Relaxed structures from a DFT study of an adlayer of NH on Si-terminated TiSi(210) (axes b < c < a)

They can include metastable forms and reference structures, such as a clean host or a free molecule. Learned potentials proposed many of the starting structures, and made any amorphous part.

A slab (H9N9Si32Ti32), relaxed in rev-vdW-DF2 with the first 36 atoms held:
82
Lattice="10.9641 0 0 -4.5495 8.8918 0 0 0 25" pbc="T T F"
Si -0.157 1.901 6
Si 4.657 3.206 6
Si -2.432 6.347 6
Si 2.382 7.652 6
Ti 2.087 3.151 6.142
Ti 6.984 4.295 6.142
Ti -0.188 7.597 6.142
Ti 4.709 8.741 6.142
Ti 1.447 0.019 6.636
Ti 6.344 1.162 6.636
Ti -0.828 4.465 6.636
Ti 4.069 5.608 6.636
Si 3.774 1.107 6.778
Si 8.588 2.413 6.778
Si 1.499 5.553 6.778
Si 6.313 6.859 6.778
Si 8.401 0.67 8.426
Si 2.251 1.975 8.426
Si 6.126 5.116 8.426
Si -0.024 6.421 8.426
Ti -0.319 1.92 8.568
Ti 4.578 3.064 8.568
Ti -2.594 6.366 8.568
Ti 2.303 7.51 8.568
Ti 7.73 3.234 9.062
Ti 1.663 4.377 9.062
Ti 5.455 7.68 9.062
Ti -0.612 8.823 9.062
Si 6.182 1.181 9.204
Si -0.907 4.322 9.204
Si 3.907 5.627 9.204
Si -3.182 8.768 9.204
Si -0.155 0.744 10.852
Si 3.72 3.885 10.852
Si -2.43 5.19 10.852
Si 1.445 8.331 10.852
Ti 8.236 0.661 10.992
Ti 2.159 1.846 11.011
Ti 5.963 5.1 11.002
Ti -0.131 6.302 11
Ti 5.323 1.991 11.543
Ti -0.751 3.145 11.575
Si 7.66 3.063 11.558
Si 1.479 4.421 11.566
Ti 3.033 6.431 11.554
Si 5.396 7.499 11.554
Ti -3.026 7.597 11.551
Si -0.787 8.873 11.561
Si 1.238 2.753 13.242
Si 3.995 8.274 13.234
Si 6.241 3.825 13.261
Si -1.001 7.295 13.265
Ti -2.491 5.1 13.431
Ti 1.338 8.388 13.43
Ti -0.196 0.621 13.452
Ti 3.571 3.947 13.485
Ti 2.909 0.884 13.783
Ti 7.891 1.774 13.753
Ti 0.645 5.387 13.786
Ti 5.689 6.259 13.772
Si -1.003 3.174 14.137
Si 5.304 1.85 14.153
Si 3.047 6.364 14.175
Si -3.161 7.666 14.166
N 1.755 3.866 14.566
N 1.581 6.858 14.946
N 1.345 0.296 15.018
N 6.493 0.896 14.993
N 9.596 1.706 14.976
N 3.871 2.296 14.979
N -0.964 4.685 14.964
N 4.237 5.413 15.002
N 7.388 6.202 14.986
H 1.728 3.505 15.526
H 1.454 7.087 15.936
H 1.193 0.432 16.022
H 6.537 0.664 15.991
H 9.709 1.505 15.974
H 3.766 2.534 15.969
H -1.109 4.84 15.966
H 4.277 5.192 16.002
H 7.523 5.972 15.974

A slab (H9N9Si32Ti32), relaxed in rev-vdW-DF2 with the first 36 atoms held:
82
Lattice="10.9641 0 0 -4.5495 8.8918 0 0 0 25" pbc="T T F"
Si -0.157 1.901 6
Si 4.657 3.206 6
Si -2.432 6.347 6
Si 2.382 7.652 6
Ti 2.087 3.151 6.142
Ti 6.984 4.295 6.142
Ti -0.188 7.597 6.142
Ti 4.709 8.741 6.142
Ti 1.447 0.019 6.636
Ti 6.344 1.162 6.636
Ti -0.828 4.465 6.636
Ti 4.069 5.608 6.636
Si 3.774 1.107 6.778
Si 8.588 2.413 6.778
Si 1.499 5.553 6.778
Si 6.313 6.859 6.778
Si 8.401 0.67 8.426
Si 2.251 1.975 8.426
Si 6.126 5.116 8.426
Si -0.024 6.421 8.426
Ti -0.319 1.92 8.568
Ti 4.578 3.064 8.568
Ti -2.594 6.366 8.568
Ti 2.303 7.51 8.568
Ti 7.73 3.234 9.062
Ti 1.663 4.377 9.062
Ti 5.455 7.68 9.062
Ti -0.612 8.823 9.062
Si 6.182 1.181 9.204
Si -0.907 4.322 9.204
Si 3.907 5.627 9.204
Si -3.182 8.768 9.204
Si -0.155 0.744 10.852
Si 3.72 3.885 10.852
Si -2.43 5.19 10.852
Si 1.445 8.331 10.852
Ti 8.243 0.659 11
Ti 2.145 1.845 11.006
Ti 5.96 5.112 11.005
Ti -0.088 6.27 10.968
Ti -0.763 3.149 11.533
Ti 3.051 6.44 11.539
Ti 5.301 1.99 11.563
Si 7.651 3.056 11.56
Si 1.495 4.413 11.556
Si 5.407 7.514 11.584
Ti -3.01 7.603 11.637
Si -0.785 8.864 11.59
Si -1.01 7.134 13.146
Si 1.251 2.836 13.255
Si 6.232 3.825 13.257
Si 3.955 8.271 13.259
Ti 3.589 3.931 13.442
Ti -2.515 5.04 13.415
Ti 1.326 8.369 13.446
Ti -0.225 0.639 13.468
Ti 2.871 0.98 13.777
Ti 7.894 1.792 13.764
Ti 0.648 5.32 13.773
Ti 5.643 6.237 13.786
Si -0.918 3.231 14.137
Si 2.999 6.3 14.142
Si 5.268 1.873 14.168
Si -3.039 7.741 14.451
N -1.237 7.979 14.73
N 6.447 0.907 14.999
N 9.57 1.799 14.968
N 3.827 2.383 14.983
N -0.962 4.77 14.969
N 4.197 5.378 15.002
N 7.356 6.204 14.973
N 1.544 6.798 14.961
N 1.039 0.384 15.066
H -0.732 7.739 15.589
H 9.727 1.542 15.945
H 7.404 5.84 15.93
H 0.96 0.745 16.021
H 6.517 0.698 16
H 3.732 2.642 15.969
H -1.129 4.915 15.971
H 4.223 5.157 16.003
H 1.517 7.017 15.964

A slab (H10N10Si32Ti32), relaxed in rev-vdW-DF2 with the first 36 atoms held:
84
Lattice="10.9641 0 0 -4.5495 8.8918 0 0 0 25" pbc="T T F"
Si -0.157 1.901 6
Si 4.657 3.206 6
Si -2.432 6.347 6
Si 2.382 7.652 6
Ti 2.087 3.151 6.142
Ti 6.984 4.295 6.142
Ti -0.188 7.597 6.142
Ti 4.709 8.741 6.142
Ti 1.447 0.019 6.636
Ti 6.344 1.162 6.636
Ti -0.828 4.465 6.636
Ti 4.069 5.608 6.636
Si 3.774 1.107 6.778
Si 8.588 2.413 6.778
Si 1.499 5.553 6.778
Si 6.313 6.859 6.778
Si 8.401 0.67 8.426
Si 2.251 1.975 8.426
Si 6.126 5.116 8.426
Si -0.024 6.421 8.426
Ti -0.319 1.92 8.568
Ti 4.578 3.064 8.568
Ti -2.594 6.366 8.568
Ti 2.303 7.51 8.568
Ti 7.73 3.234 9.062
Ti 1.663 4.377 9.062
Ti 5.455 7.68 9.062
Ti -0.612 8.823 9.062
Si 6.182 1.181 9.204
Si -0.907 4.322 9.204
Si 3.907 5.627 9.204
Si -3.182 8.768 9.204
Si -0.155 0.744 10.852
Si 3.72 3.885 10.852
Si -2.43 5.19 10.852
Si 1.445 8.331 10.852
Ti 8.233 0.662 10.992
Ti 2.156 1.848 11.01
Ti 5.958 5.108 10.992
Ti -0.118 6.294 11.01
Ti 5.307 1.974 11.547
Si 7.651 3.066 11.55
Ti 3.033 6.42 11.547
Si 5.376 7.512 11.55
Ti -0.766 3.15 11.574
Si 1.48 4.408 11.561
Ti -3.041 7.596 11.574
Si -0.795 8.854 11.561
Si 1.213 2.753 13.24
Si 6.228 3.83 13.234
Si -1.062 7.199 13.24
Si 3.953 8.275 13.234
Ti -0.241 0.645 13.435
Ti -2.516 5.09 13.435
Ti 3.558 3.951 13.473
Ti 1.284 8.397 13.473
Ti 7.908 1.796 13.745
Ti 5.634 6.242 13.746
Ti 2.938 0.881 13.774
Ti 0.663 5.327 13.775
Si -1.017 3.192 14.148
Si -3.291 7.638 14.149
Si 5.325 1.908 14.17
Si 3.05 6.354 14.17
N 1.753 3.841 14.575
N -0.521 8.286 14.575
N 3.863 2.352 14.942
N 1.588 6.797 14.942
N 1.323 0.253 14.984
N 6.5 0.944 15
N 9.601 1.716 14.981
N -0.952 4.698 14.983
N 4.224 5.389 15.001
N 7.327 6.162 14.982
H 1.726 3.475 15.534
H -0.548 7.922 15.534
H 3.73 2.551 15.938
H 1.454 6.997 15.938
H 1.181 0.398 15.989
H 6.552 0.707 15.996
H 9.703 1.506 15.979
H -1.093 4.842 15.989
H 4.275 5.152 15.996
H 7.43 5.952 15.979

A slab (H10N10Si32Ti32), relaxed in rev-vdW-DF2 with the first 36 atoms held:
84
Lattice="10.9641 0 0 -4.5495 8.8918 0 0 0 25" pbc="T T F"
Si -0.157 1.901 6
Si 4.657 3.206 6
Si -2.432 6.347 6
Si 2.382 7.652 6
Ti 2.087 3.151 6.142
Ti 6.984 4.295 6.142
Ti -0.188 7.597 6.142
Ti 4.709 8.741 6.142
Ti 1.447 0.019 6.636
Ti 6.344 1.162 6.636
Ti -0.828 4.465 6.636
Ti 4.069 5.608 6.636
Si 3.774 1.107 6.778
Si 8.588 2.413 6.778
Si 1.499 5.553 6.778
Si 6.313 6.859 6.778
Si 8.401 0.67 8.426
Si 2.251 1.975 8.426
Si 6.126 5.116 8.426
Si -0.024 6.421 8.426
Ti -0.319 1.92 8.568
Ti 4.578 3.064 8.568
Ti -2.594 6.366 8.568
Ti 2.303 7.51 8.568
Ti 7.73 3.234 9.062
Ti 1.663 4.377 9.062
Ti 5.455 7.68 9.062
Ti -0.612 8.823 9.062
Si 6.182 1.181 9.204
Si -0.907 4.322 9.204
Si 3.907 5.627 9.204
Si -3.182 8.768 9.204
Si -0.155 0.744 10.852
Si 3.72 3.885 10.852
Si -2.43 5.19 10.852
Si 1.445 8.331 10.852
Ti 8.236 0.671 11.005
Ti 2.159 1.844 11.006
Ti 5.966 5.096 11.001
Ti -0.13 6.298 10.988
Ti 5.319 1.98 11.545
Si -0.792 8.866 11.55
Si 7.649 3.068 11.553
Ti -0.761 3.155 11.567
Si 1.476 4.403 11.553
Ti 3.025 6.427 11.58
Si 5.375 7.502 11.558
Ti -3.048 7.592 11.559
Si 1.207 2.711 13.228
Si -1.001 7.287 13.239
Si 3.884 8.285 13.227
Si 6.222 3.808 13.26
Ti -2.496 5.094 13.412
Ti 1.312 8.379 13.439
Ti -0.21 0.576 13.501
Ti 3.547 3.899 13.474
Ti 0.598 5.339 13.744
Ti 2.932 0.885 13.772
Ti 7.852 1.82 13.757
Ti 5.698 6.271 13.777
Si -1.015 3.198 14.126
Si 2.932 6.285 14.148
Si 5.295 1.835 14.164
Si -3.098 7.64 14.184
N 1.721 3.826 14.547
N 5.084 8.049 14.558
N 1.5 6.822 14.948
N 1.383 0.264 15.026
N 6.494 0.897 15.011
N 9.559 1.77 14.982
N 3.867 2.297 14.988
N -0.987 4.706 14.957
N 4.166 5.401 14.955
N 7.414 6.163 14.96
H 1.696 3.47 15.51
H 4.763 8.224 15.516
H 7.536 5.92 15.948
H 1.381 7.003 15.948
H 1.24 0.407 16.03
H 6.523 0.671 16.011
H 9.66 1.581 15.984
H 3.757 2.527 15.98
H -1.143 4.874 15.956
H 4.212 5.191 15.957

A slab (H10N10Si32Ti32), relaxed in rev-vdW-DF2 with the first 36 atoms held:
84
Lattice="10.9641 0 0 -4.5495 8.8918 0 0 0 25" pbc="T T F"
Si -0.157 1.901 6
Si 4.657 3.206 6
Si -2.432 6.347 6
Si 2.382 7.652 6
Ti 2.087 3.151 6.142
Ti 6.984 4.295 6.142
Ti -0.188 7.597 6.142
Ti 4.709 8.741 6.142
Ti 1.447 0.019 6.636
Ti 6.344 1.162 6.636
Ti -0.828 4.465 6.636
Ti 4.069 5.608 6.636
Si 3.774 1.107 6.778
Si 8.588 2.413 6.778
Si 1.499 5.553 6.778
Si 6.313 6.859 6.778
Si 8.401 0.67 8.426
Si 2.251 1.975 8.426
Si 6.126 5.116 8.426
Si -0.024 6.421 8.426
Ti -0.319 1.92 8.568
Ti 4.578 3.064 8.568
Ti -2.594 6.366 8.568
Ti 2.303 7.51 8.568
Ti 7.73 3.234 9.062
Ti 1.663 4.377 9.062
Ti 5.455 7.68 9.062
Ti -0.612 8.823 9.062
Si 6.182 1.181 9.204
Si -0.907 4.322 9.204
Si 3.907 5.627 9.204
Si -3.182 8.768 9.204
Si -0.155 0.744 10.852
Si 3.72 3.885 10.852
Si -2.43 5.19 10.852
Si 1.445 8.331 10.852
Ti 8.243 0.712 10.955
Ti 2.164 1.844 11.006
Ti 5.96 5.101 11.001
Ti -0.125 6.293 11.004
Ti 5.305 1.974 11.532
Si 7.643 3.077 11.549
Ti -0.758 3.15 11.551
Si 1.488 4.415 11.581
Ti 3.04 6.426 11.635
Si 5.377 7.508 11.573
Ti -3.049 7.58 11.566
Si -0.803 8.848 11.558
Si 3.813 8.341 13.103
Si 1.189 2.696 13.223
Si 6.208 3.794 13.246
Si -1.017 7.258 13.267
Ti -2.517 5.079 13.423
Ti 1.271 8.36 13.413
Ti -0.248 0.569 13.478
Ti 3.531 3.893 13.496
Ti 7.836 1.827 13.748
Ti 2.873 0.844 13.77
Ti 0.649 5.361 13.806
Ti 5.715 6.212 13.764
Si 5.27 1.808 14.139
Si -1.032 3.164 14.107
Si -3.159 7.627 14.184
Si 3.207 6.387 14.439
N 1.715 3.795 14.553
N 4.472 7.726 14.68
N 1.297 0.252 15.027
N 6.485 0.873 14.981
N 9.563 1.698 14.963
N 3.834 2.227 14.974
N -0.969 4.662 14.956
N 4.224 5.129 15.029
N 7.391 6.155 14.994
N 1.621 6.824 14.951
H 1.693 3.433 15.513
H 4.53 8.293 15.532
H 1.356 7.053 15.915
H 1.178 0.405 16.034
H 6.511 0.65 15.981
H 9.704 1.597 15.976
H 3.729 2.481 15.96
H -1.124 4.801 15.96
H 4.45 4.838 15.985
H 7.536 5.922 15.981

A slab (H10N10Si32Ti32), relaxed in rev-vdW-DF2 with the first 36 atoms held:
84
Lattice="10.9641 0 0 -4.5495 8.8918 0 0 0 25" pbc="T T F"
Si -0.157 1.901 6
Si 4.657 3.206 6
Si -2.432 6.347 6
Si 2.382 7.652 6
Ti 2.087 3.151 6.142
Ti 6.984 4.295 6.142
Ti -0.188 7.597 6.142
Ti 4.709 8.741 6.142
Ti 1.447 0.019 6.636
Ti 6.344 1.162 6.636
Ti -0.828 4.465 6.636
Ti 4.069 5.608 6.636
Si 3.774 1.107 6.778
Si 8.588 2.413 6.778
Si 1.499 5.553 6.778
Si 6.313 6.859 6.778
Si 8.401 0.67 8.426
Si 2.251 1.975 8.426
Si 6.126 5.116 8.426
Si -0.024 6.421 8.426
Ti -0.319 1.92 8.568
Ti 4.578 3.064 8.568
Ti -2.594 6.366 8.568
Ti 2.303 7.51 8.568
Ti 7.73 3.234 9.062
Ti 1.663 4.377 9.062
Ti 5.455 7.68 9.062
Ti -0.612 8.823 9.062
Si 6.182 1.181 9.204
Si -0.907 4.322 9.204
Si 3.907 5.627 9.204
Si -3.182 8.768 9.204
Si -0.155 0.744 10.852
Si 3.72 3.885 10.852
Si -2.43 5.19 10.852
Si 1.445 8.331 10.852
Ti 8.241 0.679 10.96
Ti 2.16 1.842 11.023
Ti 5.953 5.117 11.007
Ti -0.096 6.274 10.975
Ti 5.307 1.985 11.546
Ti 3.017 6.415 11.522
Si 7.64 3.073 11.553
Ti -0.755 3.15 11.589
Si 1.486 4.371 11.578
Si 5.404 7.514 11.587
Si -0.785 8.837 11.569
Ti -3.018 7.594 11.662
Si 3.864 8.291 13.134
Si 6.204 3.87 13.258
Si -1.033 7.237 13.269
Si 1.222 2.662 13.355
Ti -2.454 5.034 13.391
Ti 1.32 8.409 13.445
Ti 10.652 0.573 13.488
Ti 3.546 3.982 13.495
Ti 2.98 0.917 13.721
Ti 7.846 1.793 13.738
Ti 0.654 5.347 13.746
Ti 5.656 6.386 13.841
Si 5.306 1.91 14.145
Si -1.002 3.128 14.159
Si 2.987 6.394 14.157
Si -3.164 7.613 14.491
N 1.766 3.898 14.583
N -0.927 4.654 14.946
N 7.503 5.936 14.9
N 1.51 6.883 14.94
N -1.528 8.134 14.93
N 6.438 0.893 14.991
N 9.423 1.733 15.016
N 3.854 2.332 14.955
N 4.198 5.506 15.027
N 6.329 8.261 15.1
H 1.744 3.587 15.561
H -1.014 7.92 15.79
H -1.144 4.856 15.928
H 7.41 5.603 15.866
H 1.445 7.074 15.946
H 6.522 0.691 15.992
H 9.554 1.476 15.998
H 3.722 2.514 15.954
H 4.19 5.267 16.024
H 5.961 8.327 16.054

A slab (H12N12Si32Ti32), relaxed in rev-vdW-DF2 with the first 36 atoms held:
88
Lattice="10.9641 0 0 -4.5495 8.8918 0 0 0 25" pbc="T T F"
Si -0.157 1.901 6
Si 4.657 3.206 6
Si -2.432 6.347 6
Si 2.382 7.652 6
Ti 2.087 3.151 6.142
Ti 6.984 4.295 6.142
Ti -0.188 7.597 6.142
Ti 4.709 8.741 6.142
Ti 1.447 0.019 6.636
Ti 6.344 1.162 6.636
Ti -0.828 4.465 6.636
Ti 4.069 5.608 6.636
Si 3.774 1.107 6.778
Si 8.588 2.413 6.778
Si 1.499 5.553 6.778
Si 6.313 6.859 6.778
Si 8.401 0.67 8.426
Si 2.251 1.975 8.426
Si 6.126 5.116 8.426
Si -0.024 6.421 8.426
Ti -0.319 1.92 8.568
Ti 4.578 3.064 8.568
Ti -2.594 6.366 8.568
Ti 2.303 7.51 8.568
Ti 7.73 3.234 9.062
Ti 1.663 4.377 9.062
Ti 5.455 7.68 9.062
Ti -0.612 8.823 9.062
Si 6.182 1.181 9.204
Si -0.907 4.322 9.204
Si 3.907 5.627 9.204
Si -3.182 8.768 9.204
Si -0.155 0.744 10.852
Si 3.72 3.885 10.852
Si -2.43 5.19 10.852
Si 1.445 8.331 10.852
Ti 8.243 0.666 11.017
Ti 2.159 1.836 10.996
Ti 5.967 5.141 10.985
Ti -0.104 6.304 10.964
Ti -3.029 7.603 11.479
Ti 5.334 1.99 11.611
Ti -0.767 3.139 11.572
Si 7.627 3.099 11.576
Si 1.465 4.351 11.554
Ti 3.015 6.4 11.564
Si 5.411 7.515 11.589
Si -0.786 8.884 11.647
Si -1.151 7.152 13.135
Si 3.795 8.235 13.193
Si 1.258 2.492 13.309
Si 6.106 3.857 13.259
Ti 3.456 3.952 13.401
Ti -2.489 5.085 13.429
Ti 10.645 0.515 13.48
Ti 1.148 8.307 13.516
Ti 7.898 1.78 13.694
Ti 0.577 5.31 13.705
Ti 5.591 6.375 13.827
Si -0.962 3.168 14.093
Ti 2.978 0.59 14.158
Si 2.942 6.268 14.157
Si 5.298 1.809 14.463
N 1.65 3.794 14.493
N 7.436 0.064 14.564
N 3.762 2.501 14.784
N 9.559 1.738 14.915
N 6.601 2.955 14.86
N -1.005 4.66 14.941
N 7.465 6.038 14.92
N 1.474 6.665 14.95
Si -3.377 7.786 14.935
N 4.183 5.376 14.969
N 5.902 8.12 15.08
N 4.862 0.278 15.159
H 1.66 3.537 15.487
H 3.049 8.666 15.536
H 3.457 2.56 15.762
H 6.763 3.434 15.752
H 7.323 5.617 15.849
H 9.592 1.51 15.912
H -1.124 4.864 15.938
H 4.188 5.058 15.944
H 1.309 6.85 15.944
H 5.351 8.343 15.915
N -2.267 8.66 15.863
H 0.439 8.796 16.105
H -1.617 8.237 16.532

A slab (H12N12Si32Ti32), relaxed in rev-vdW-DF2 with the first 36 atoms held:
88
Lattice="10.9641 0 0 -4.5495 8.8918 0 0 0 25" pbc="T T F"
Si -0.157 1.901 6
Si 4.657 3.206 6
Si -2.432 6.347 6
Si 2.382 7.652 6
Ti 2.087 3.151 6.142
Ti 6.984 4.295 6.142
Ti -0.188 7.597 6.142
Ti 4.709 8.741 6.142
Ti 1.447 0.019 6.636
Ti 6.344 1.162 6.636
Ti -0.828 4.465 6.636
Ti 4.069 5.608 6.636
Si 3.774 1.107 6.778
Si 8.588 2.413 6.778
Si 1.499 5.553 6.778
Si 6.313 6.859 6.778
Si 8.401 0.67 8.426
Si 2.251 1.975 8.426
Si 6.126 5.116 8.426
Si -0.024 6.421 8.426
Ti -0.319 1.92 8.568
Ti 4.578 3.064 8.568
Ti -2.594 6.366 8.568
Ti 2.303 7.51 8.568
Ti 7.73 3.234 9.062
Ti 1.663 4.377 9.062
Ti 5.455 7.68 9.062
Ti -0.612 8.823 9.062
Si 6.182 1.181 9.204
Si -0.907 4.322 9.204
Si 3.907 5.627 9.204
Si -3.182 8.768 9.204
Si -0.155 0.744 10.852
Si 3.72 3.885 10.852
Si -2.43 5.19 10.852
Si 1.445 8.331 10.852
Ti 8.238 0.674 10.998
Ti 2.16 1.839 10.995
Ti 5.963 5.12 10.998
Ti -0.115 6.284 10.995
Si 7.614 3.074 11.541
Si 1.468 4.376 11.541
Si 5.34 7.52 11.541
Si -0.807 8.822 11.541
Ti 5.293 1.95 11.576
Ti -0.801 3.154 11.574
Ti 3.019 6.396 11.576
Ti -3.075 7.6 11.574
Si 1.176 2.688 13.201
Si 6.075 3.826 13.201
Si -1.099 7.134 13.201
Si 3.8 8.272 13.201
Ti -0.29 0.579 13.476
Ti 3.51 3.871 13.478
Ti -2.565 5.025 13.476
Ti 1.235 8.317 13.478
Ti 2.904 0.832 13.734
Ti 7.857 1.867 13.734
Ti 0.63 5.277 13.734
Ti 5.582 6.313 13.734
Si 5.216 1.794 14.14
Si -0.976 3.183 14.139
Si 2.941 6.24 14.14
Si -3.251 7.629 14.139
N 7.261 3.618 14.548
N 1.7 3.774 14.548
N 4.987 8.064 14.548
N -0.575 8.219 14.548
N 1.301 0.238 14.973
N 6.434 0.918 14.975
N 9.574 1.741 14.956
N 3.802 2.298 14.956
N -0.974 4.684 14.973
N 4.16 5.364 14.975
N 7.299 6.187 14.956
N 1.528 6.744 14.956
H 1.665 3.398 15.502
H 6.934 3.808 15.501
H -0.61 7.844 15.502
H 4.659 8.254 15.501
H 1.162 0.39 15.978
H 6.475 0.722 15.981
H 9.635 1.548 15.96
H 3.682 2.459 15.961
H -1.113 4.835 15.978
H 4.2 5.168 15.981
H 7.36 5.994 15.96
H 1.408 6.905 15.961

A slab (H12N12Si32Ti32), relaxed in rev-vdW-DF2 with the first 36 atoms held:
88
Lattice="10.9641 0 0 -4.5495 8.8918 0 0 0 25" pbc="T T F"
Si -0.157 1.901 6
Si 4.657 3.206 6
Si -2.432 6.347 6
Si 2.382 7.652 6
Ti 2.087 3.151 6.142
Ti 6.984 4.295 6.142
Ti -0.188 7.597 6.142
Ti 4.709 8.741 6.142
Ti 1.447 0.019 6.636
Ti 6.344 1.162 6.636
Ti -0.828 4.465 6.636
Ti 4.069 5.608 6.636
Si 3.774 1.107 6.778
Si 8.588 2.413 6.778
Si 1.499 5.553 6.778
Si 6.313 6.859 6.778
Si 8.401 0.67 8.426
Si 2.251 1.975 8.426
Si 6.126 5.116 8.426
Si -0.024 6.421 8.426
Ti -0.319 1.92 8.568
Ti 4.578 3.064 8.568
Ti -2.594 6.366 8.568
Ti 2.303 7.51 8.568
Ti 7.73 3.234 9.062
Ti 1.663 4.377 9.062
Ti 5.455 7.68 9.062
Ti -0.612 8.823 9.062
Si 6.182 1.181 9.204
Si -0.907 4.322 9.204
Si 3.907 5.627 9.204
Si -3.182 8.768 9.204
Si -0.155 0.744 10.852
Si 3.72 3.885 10.852
Si -2.43 5.19 10.852
Si 1.445 8.331 10.852
Ti 8.25 0.672 10.957
Ti 2.148 1.837 10.999
Ti 5.963 5.14 11.013
Ti -0.084 6.282 10.991
Si 7.617 3.07 11.547
Ti 3.024 6.402 11.492
Ti -3.052 7.599 11.453
Ti 5.298 1.967 11.572
Ti -0.779 3.147 11.578
Si 1.484 4.353 11.576
Si 5.39 7.53 11.608
Si -0.817 8.837 11.61
Si -1.214 7.083 13.131
Si 3.79 8.278 13.131
Si 6.08 3.893 13.217
Si 1.204 2.568 13.285
Ti -2.51 4.992 13.442
Ti 10.578 0.532 13.507
Ti 3.521 3.924 13.481
Ti 1.163 8.306 13.455
Ti 7.835 1.84 13.737
Ti 0.665 5.297 13.774
Ti 5.706 6.445 13.904
Ti 2.87 0.754 14.041
Si 5.219 1.807 14.107
Si -0.961 3.122 14.123
Si 3.032 6.355 14.12
N 1.742 3.784 14.534
N -0.626 8.008 14.512
N 7.246 3.646 14.566
N -0.921 4.632 14.946
N 7.667 6.308 14.877
N 1.576 6.741 14.936
N 6.402 0.898 14.955
N 9.49 1.718 14.971
N 3.846 2.35 14.965
N 4.242 5.428 14.96
Si -3.401 8.038 15.129
N 5.859 8.117 15.2
H 1.71 3.473 15.512
H 6.925 3.773 15.534
H -0.688 7.644 15.468
H 7.482 5.792 15.753
H -1.099 4.805 15.94
H 1.47 6.983 15.924
H 5.204 8.425 15.917
N 2.158 0.192 16.017
H 6.435 0.715 15.963
H 9.537 1.551 15.98
H 3.761 2.471 15.977
H 4.212 5.308 15.979
H 1.597 0.892 16.522

A slab (H14N14Si32Ti32), relaxed in rev-vdW-DF2 with the first 36 atoms held:
92
Lattice="10.9641 0 0 -4.5495 8.8918 0 0 0 25" pbc="T T F"
Si -0.157 1.901 6
Si 4.657 3.206 6
Si -2.432 6.347 6
Si 2.382 7.652 6
Ti 2.087 3.151 6.142
Ti 6.984 4.295 6.142
Ti -0.188 7.597 6.142
Ti 4.709 8.741 6.142
Ti 1.447 0.019 6.636
Ti 6.344 1.162 6.636
Ti -0.828 4.465 6.636
Ti 4.069 5.608 6.636
Si 3.774 1.107 6.778
Si 8.588 2.413 6.778
Si 1.499 5.553 6.778
Si 6.313 6.859 6.778
Si 8.401 0.67 8.426
Si 2.251 1.975 8.426
Si 6.126 5.116 8.426
Si -0.024 6.421 8.426
Ti -0.319 1.92 8.568
Ti 4.578 3.064 8.568
Ti -2.594 6.366 8.568
Ti 2.303 7.51 8.568
Ti 7.73 3.234 9.062
Ti 1.663 4.377 9.062
Ti 5.455 7.68 9.062
Ti -0.612 8.823 9.062
Si 6.182 1.181 9.204
Si -0.907 4.322 9.204
Si 3.907 5.627 9.204
Si -3.182 8.768 9.204
Si -0.155 0.744 10.852
Si 3.72 3.885 10.852
Si -2.43 5.19 10.852
Si 1.445 8.331 10.852
Ti 8.236 0.659 11.038
Ti 2.168 1.836 11.005
Ti 5.975 5.12 11.007
Ti -0.118 6.308 11.012
Ti -2.996 7.61 11.422
Ti 5.346 2.002 11.453
Ti -0.795 3.152 11.521
Si 1.464 4.376 11.539
Si 7.624 3.076 11.623
Ti 3.044 6.411 11.552
Si 5.413 7.524 11.609
Si 3.798 0.006 11.671
Si 1.115 2.639 13.184
Si -1.222 7.185 13.196
Si 6.031 3.728 13.251
Si 3.808 8.251 13.26
Ti 3.457 3.827 13.409
Ti -2.604 5.102 13.381
Ti -0.271 0.532 13.529
Ti 1.256 8.31 13.473
Ti 0.54 5.247 13.702
Ti 7.591 1.705 13.839
Ti 5.665 6.278 13.844
Ti 2.766 0.842 13.932
Si -1.138 3.174 14.05
Si 2.865 6.214 14.091
N 1.653 3.74 14.516
N 5.038 8.019 14.578
N -1.202 7.915 14.849
N 9.433 1.73 14.872
N 3.875 2.243 14.859
N 6.557 3.217 14.918
N -1.094 4.668 14.898
N 4.124 5.344 14.88
N 7.401 6.238 14.891
N 1.432 6.687 14.936
N 1.145 0.244 15.087
N 6.237 0.663 15.09
H -0.379 7.756 15.437
H 1.562 3.45 15.498
H 7.009 3.863 15.569
H 4.769 8.176 15.557
H 3.26 2.471 15.664
H 7.209 5.668 15.739
Si -2.776 7.612 15.748
H 6.665 0.105 15.839
H 0.82 0.883 15.823
Si 5.397 2.075 15.761
H 9.413 1.591 15.887
H -1.247 4.913 15.886
H 4.188 5.083 15.873
H 1.402 6.754 15.961
N 5.042 2.386 17.311
N -2.691 7.121 17.293
H 5.639 2.314 18.13
H -2.363 7.674 18.082
